Relaxed structures: P63/mcm Ti5Si3(10-10) on Pm-3n Nb3Sn(110)

1 cell of Ti5Si3(10-10) on 1 of Nb3Sn(110), with [0001] along [001]; the film is strained by +3.7% and +0.6% in the plane and −0.9% along its normal. The learned potential PET-MAD placed the film on the substrate, for up to three pairs of terminations. DFT then relaxed up to 6 Å on each side of the interface, with the rest of the substrate held and the rest of the film rigid, and the same atoms of each slab alone.

The interface (24 Nb, 12 Si, 8 Sn and 20 Ti atoms), relaxed in r2SCAN+rVV10:
64
Lattice="5.2912 0 0 0 7.4828 0 0 0 40.32" pbc="T T F"
Sn 2.641 3.77 7.104
Sn 0.001 7.459 7.099
Nb 5.285 4.586 8.012
Nb 2.645 6.643 8.013
Nb 1.32 1.871 8.956
Nb 3.97 1.873 8.952
Nb 5.287 6.478 9.849
Nb 2.643 4.749 9.854
Sn 2.646 0.012 10.824
Sn 5.289 3.731 10.825
Nb 5.29 0.929 11.704
Nb 2.642 2.816 11.704
Nb 1.323 5.612 12.664
Nb 3.968 5.612 12.664
Nb 2.646 0.935 13.599
Nb 0 2.806 13.599
Sn 0 0 14.535
Sn 2.646 3.741 14.535
Nb 0 4.677 15.47
Nb 2.646 6.548 15.47
Nb 1.323 1.871 16.373
Nb 3.968 1.871 16.373
Nb 2.645 4.67 17.361
Nb 5.29 6.553 17.36
Sn 2.645 0.025 18.254
Sn 5.29 3.716 18.255
Nb 5.29 0.917 19.236
Nb 2.644 2.824 19.235
Nb 1.321 5.612 20.093
Nb 3.967 5.612 20.093
Nb 2.644 1.059 21.04
Nb 5.29 2.682 21.043
Ti 2.644 3.783 22.188
Ti 5.289 7.443 22.187
Si 5.289 4.86 22.307
Si 2.644 6.366 22.307
Ti 2.643 0.937 23.887
Ti 5.289 2.809 23.888
Ti 1.321 5.614 24.43
Ti 3.966 5.614 24.431
Si 5.289 0.395 24.763
Si 2.643 3.351 24.763
Si 5.289 4.15 26.166
Si 2.643 7.079 26.165
Ti 1.32 1.873 26.524
Ti 3.966 1.873 26.523
Ti 2.644 4.681 27.063
Ti 5.288 6.549 27.063
Ti 2.64 0.011 28.658
Si 5.288 1.063 28.658
Si 2.644 2.683 28.657
Ti 0 3.735 28.658
Ti 2.643 4.66 30.249
Ti 5.288 6.565 30.247
Ti 1.321 1.871 30.835
Ti 3.966 1.873 30.833
Si 5.291 4.175 31.099
Si 2.645 7.052 31.099
Si 5.289 0.413 32.685
Si 2.645 3.332 32.689
Ti 1.321 5.616 32.831
Ti 3.966 5.615 32.83
Ti 2.641 0.841 33.263
Ti 5.29 2.905 33.264

The strained slab of P63/mcm Ti5Si3(10-10) alone (12 Si and 20 Ti atoms), relaxed in r2SCAN+rVV10:
32
Lattice="5.2912 0 0 0 7.4828 0 0 0 24" pbc="T T F"
Si 5.281 4.79 6.472
Si 2.647 6.444 6.472
Ti 2.637 3.871 6.561
Ti 0 7.363 6.561
Ti 2.642 0.922 8.078
Ti 5.286 2.829 8.078
Ti 1.319 5.617 8.602
Ti 3.964 5.617 8.606
Si 5.288 0.422 8.982
Si 2.64 3.329 8.983
Si 5.288 4.152 10.366
Si 2.64 7.081 10.366
Ti 1.319 1.875 10.741
Ti 3.964 1.875 10.74
Ti 2.642 4.688 11.28
Ti 5.287 6.546 11.279
Ti 2.639 0.013 12.867
Si 5.286 1.066 12.867
Si 2.642 2.685 12.867
Ti 5.289 3.738 12.868
Ti 2.641 4.663 14.459
Ti 5.286 6.567 14.456
Ti 1.319 1.873 15.044
Ti 3.965 1.875 15.042
Si 5.289 4.177 15.309
Si 2.643 7.055 15.308
Si 5.287 0.416 16.894
Si 2.643 3.334 16.898
Ti 1.319 5.619 17.041
Ti 3.964 5.617 17.039
Ti 2.64 0.843 17.473
Ti 5.288 2.907 17.473

The interface (24 Nb, 12 Si, 8 Sn and 20 Ti atoms), relaxed in r2SCAN+rVV10:
64
Lattice="5.2912 0 0 0 7.4828 0 0 0 40.32" pbc="T T F"
Sn 2.641 3.77 6.949
Sn 0.001 7.459 6.944
Nb 5.285 4.586 7.857
Nb 2.645 6.643 7.858
Nb 1.32 1.871 8.801
Nb 3.97 1.873 8.797
Nb 2.643 4.749 9.699
Nb 5.287 6.478 9.694
Sn 2.646 0.012 10.67
Sn 5.289 3.731 10.67
Nb 5.29 0.929 11.549
Nb 2.642 2.816 11.549
Nb 1.323 5.612 12.509
Nb 3.968 5.612 12.509
Nb 2.646 0.935 13.444
Nb 0 2.806 13.444
Sn 0 0 14.38
Sn 2.646 3.741 14.38
Nb 0 4.677 15.315
Nb 2.646 6.548 15.315
Nb 3.949 1.846 16.261
Nb 1.303 1.896 16.262
Nb 2.644 4.609 17.17
Nb 5.289 6.616 17.169
Sn 5.27 3.832 18.036
Sn 2.623 7.393 18.036
Nb 5.083 1.179 19.23
Nb 2.438 2.563 19.233
Nb 1.773 5.098 20.055
Nb 4.418 6.128 20.055
Nb 1.917 0.191 20.794
Nb 4.564 3.554 20.794
Ti 4.427 0.928 22.25
Ti 1.783 2.817 22.25
Ti 0.551 5.563 22.683
Ti 3.197 5.666 22.683
Si 1.77 0.399 23.285
Si 4.417 3.346 23.284
Si 1.906 4.154 24.526
Si 4.552 7.075 24.526
Ti 3.171 1.844 24.984
Ti 0.525 1.901 24.984
Ti 4.517 4.702 25.508
Ti 1.872 6.526 25.509
Ti 4.496 0.034 27.052
Si 1.845 1.039 27.082
Si 4.49 2.707 27.082
Ti 1.851 3.713 27.052
Ti 4.494 4.692 28.67
Ti 1.843 6.54 28.675
Ti 0.524 1.875 29.194
Ti 3.17 1.874 29.195
Si 1.85 4.139 29.569
Si 4.492 7.092 29.568
Si 4.491 3.339 30.948
Si 1.847 0.411 30.951
Ti 0.524 5.616 31.305
Ti 3.17 5.617 31.31
Ti 4.493 0.937 31.845
Ti 1.847 2.814 31.845
Ti 4.489 3.93 33.361
Si 1.841 4.746 33.427
Si 4.497 6.492 33.425
Ti 1.847 7.306 33.363

The strained slab of P63/mcm Ti5Si3(10-10) alone (12 Si and 20 Ti atoms), relaxed in r2SCAN+rVV10:
32
Lattice="5.2912 0 0 0 7.4828 0 0 0 24" pbc="T T F"
Ti 4.494 0.814 6.553
Ti 1.848 2.928 6.555
Si 1.849 0.39 6.892
Si 4.494 3.353 6.887
Ti 0.525 5.612 7.016
Ti 3.171 5.612 7.016
Si 1.848 4.182 8.727
Si 4.494 7.043 8.726
Ti 0.526 1.871 8.896
Ti 3.171 1.871 8.896
Ti 4.494 4.618 9.462
Ti 1.848 6.606 9.464
Ti 4.494 0.059 11.146
Si 1.848 1.054 11.098
Si 4.494 2.689 11.097
Ti 1.849 3.684 11.147
Ti 4.496 4.69 12.714
Ti 1.845 6.538 12.719
Ti 0.526 1.873 13.239
Ti 3.172 1.872 13.239
Si 1.852 4.137 13.614
Si 4.494 7.09 13.613
Si 1.848 0.409 14.995
Si 4.493 3.337 14.992
Ti 0.525 5.614 15.35
Ti 3.172 5.615 15.354
Ti 4.494 0.935 15.889
Ti 1.849 2.812 15.89
Ti 4.49 3.928 17.405
Ti 1.849 7.304 17.408
Si 1.843 4.744 17.472
Si 4.499 6.49 17.47

The interface (24 Nb, 12 Si, 8 Sn and 20 Ti atoms), relaxed in r2SCAN+rVV10:
64
Lattice="5.2912 0 0 0 7.4828 0 0 0 40.32" pbc="T T F"
Sn 0.001 7.459 6.947
Sn 2.641 3.77 6.952
Nb 5.285 4.586 7.86
Nb 2.645 6.643 7.861
Nb 1.32 1.871 8.803
Nb 3.97 1.873 8.8
Nb 2.643 4.749 9.701
Nb 5.287 6.478 9.697
Sn 2.646 0.012 10.672
Sn 5.289 3.731 10.673
Nb 5.29 0.929 11.552
Nb 2.642 2.816 11.552
Nb 1.323 5.612 12.512
Nb 3.968 5.612 12.512
Nb 2.646 0.935 13.447
Nb 0 2.806 13.447
Sn 0 0 14.383
Sn 2.646 3.741 14.383
Nb 0 4.677 15.318
Nb 2.646 6.548 15.318
Nb 1.314 1.875 16.235
Nb 3.959 1.867 16.235
Nb 2.591 4.683 17.214
Nb 5.237 6.541 17.215
Sn 2.608 0.028 18.08
Sn 5.253 3.714 18.08
Nb 5.282 0.977 19.05
Nb 2.636 2.765 19.051
Nb 1.437 5.523 19.905
Nb 4.083 5.701 19.905
Nb 2.587 0.802 20.931
Nb 5.233 2.94 20.931
Si 5.124 0.291 21.677
Si 2.478 3.45 21.677
Ti 0.754 5.474 22.528
Ti 3.399 5.75 22.527
Ti 1.652 1.226 23.359
Ti 4.297 2.514 23.358
Ti 1.93 3.816 24.54
Ti 4.577 7.407 24.541
Si 4.633 4.766 24.592
Si 1.989 6.456 24.592
Ti 1.999 0.95 26.186
Ti 4.643 2.789 26.186
Ti 0.658 5.602 26.706
Ti 3.303 5.62 26.706
Si 4.63 0.396 27.08
Si 1.982 3.344 27.079
Si 4.63 4.137 28.452
Si 1.983 7.086 28.451
Ti 0.661 1.871 28.827
Ti 3.306 1.871 28.829
Ti 1.981 4.692 29.352
Ti 4.627 6.531 29.352
Ti 1.984 0.001 30.924
Si 4.63 1.024 30.945
Si 1.982 2.718 30.944
Ti 4.63 3.741 30.925
Ti 1.984 4.666 32.584
Ti 4.628 6.557 32.587
Ti 0.659 1.874 33.022
Ti 3.301 1.87 33.019
Si 4.625 4.103 33.445
Si 1.98 7.122 33.443

The strained slab of P63/mcm Ti5Si3(10-10) alone (12 Si and 20 Ti atoms), relaxed in r2SCAN+rVV10:
32
Lattice="5.2912 0 0 0 7.4828 0 0 0 25.6" pbc="T T F"
Si 4.578 0.379 7.117
Si 1.932 3.361 7.117
Ti 0.608 5.61 7.494
Ti 3.253 5.613 7.491
Ti 1.933 0.937 7.981
Ti 4.577 2.803 7.981
Ti 1.926 3.784 9.631
Si 4.572 4.763 9.593
Si 1.932 6.458 9.593
Ti 4.576 7.437 9.632
Ti 1.93 0.945 11.213
Ti 4.573 2.795 11.213
Ti 0.606 5.611 11.721
Ti 3.252 5.61 11.724
Si 4.576 0.395 12.115
Si 1.927 3.343 12.114
Si 4.575 4.137 13.488
Si 1.929 7.085 13.486
Ti 0.607 1.87 13.862
Ti 3.252 1.87 13.864
Ti 1.927 4.692 14.387
Ti 4.572 6.531 14.387
Ti 1.929 0 15.959
Si 4.576 1.023 15.981
Si 1.928 2.717 15.979
Ti 4.575 3.741 15.961
Ti 1.929 4.666 17.619
Ti 4.574 6.557 17.622
Ti 0.605 1.874 18.057
Ti 3.247 1.87 18.054
Si 4.57 4.103 18.48
Si 1.926 7.122 18.478
